Relaxed crystal structures

(SF3)(BF4) (Pnma), relaxed in rev-vdW-DF2:
{"group": "Pnma", "cell": {"a": 9.328, "b": 5.621, "c": 9.075}, "sites": [["S", "4c", 0.2769, 0.25, 0.1095], ["B", "4c", 0.0202, 0.25, 0.6592], ["F", "4c", 0.8682, 0.25, 0.6553], ["F", "4c", 0.0747, 0.25, 0.5163], ["F", "8d", 0.0691, 0.0446, 0.7362], ["F", "4c", 0.2131, 0.25, 0.2667], ["F", "8d", 0.1817, 0.044, 0.0491]]}

(SF3)(BF4) (P3m1), relaxed in rev-vdW-DF2:
{"group": "P3m1", "cell": {"a": 5.806, "c": 4.683}, "sites": [["S", "1b", "1/3", "2/3", 0.5], ["B", "1c", "2/3", "1/3", 0.3155], ["F", "1c", "2/3", "1/3", 0.6111], ["F", "3d", 0.5337, 0.4663, 0.2101], ["F", "3d", 0.2003, 0.7997, 0.6706]]}

(SF3)(BF4) (P213), relaxed in rev-vdW-DF2:
{"group": "P2_13", "cell": {"a": 8.846}, "sites": [["S", "4a", 0.0284, 0.0284, 0.0284], ["B", "4a", 0.7178, 0.7178, 0.7178], ["F", "4a", 0.8077, 0.8077, 0.8077], ["F", "12b", 0.9286, 0.217, 0.1989], ["F", "12b", 0.0993, 0.9046, -0.0748]]}

SiSF8 (R3m), relaxed in rev-vdW-DF2:
{"group": "R3m", "cell": {"a": 6.404, "c": 15.21}, "sites": [["Si", "3a", 0, 0, 0], ["S", "3a", 0, 0, 0.4219], ["F", "3a", 0, 0, 0.1088], ["F", "3a", 0, 0, 0.8916], ["F", "9b", 0.1497, 0.8503, -0.0008], ["F", "9b", 0.1206, 0.8794, 0.4737]]}

(SOF3)(BF4) (P3m1), relaxed in rev-vdW-DF2:
{"group": "P3m1", "cell": {"a": 6.718, "c": 4.847}, "sites": [["S", "1b", "1/3", "2/3", 0.5], ["O", "1b", "1/3", "2/3", 0.2131], ["B", "1c", "2/3", "1/3", 0.4374], ["F", "1c", "2/3", "1/3", 0.725], ["F", "3d", 0.5521, 0.4479, 0.3363], ["F", "3d", 0.2189, 0.7811, 0.6467]]}

(SF3)(BF4) (P212121), relaxed in rev-vdW-DF2:
{"group": "P2_12_12_1", "cell": {"a": 7.873, "b": 8.113, "c": 8.842}, "sites": [["B", "4a", 0.2002, 0.1808, 0.2644], ["S", "4a", 0.022, 0.4289, 0.9947], ["F", "4a", 0.0238, 0.0835, 0.6002], ["F", "4a", 0.0807, 0.1832, 0.1427], ["F", "4a", 0.1398, 0.5202, 0.109], ["F", "4a", 0.1353, 0.7896, 0.7015], ["F", "4a", 0.1616, 0.2999, 0.3703], ["F", "4a", 0.1692, 0.366, 0.8916], ["F", "4a", 0.1986, 0.0207, 0.3304]]}

SF4 (Fdd2), relaxed in rev-vdW-DF2:
{"group": "Fdd2", "cell": {"a": 13.996, "b": 9.297, "c": 4.93}, "sites": [["S", "8a", 0, 0, 0], ["F", "16b", 0.0743, 0.0613, 0.7893], ["F", "16b", 0.0581, 0.8389, 0.9873]]}
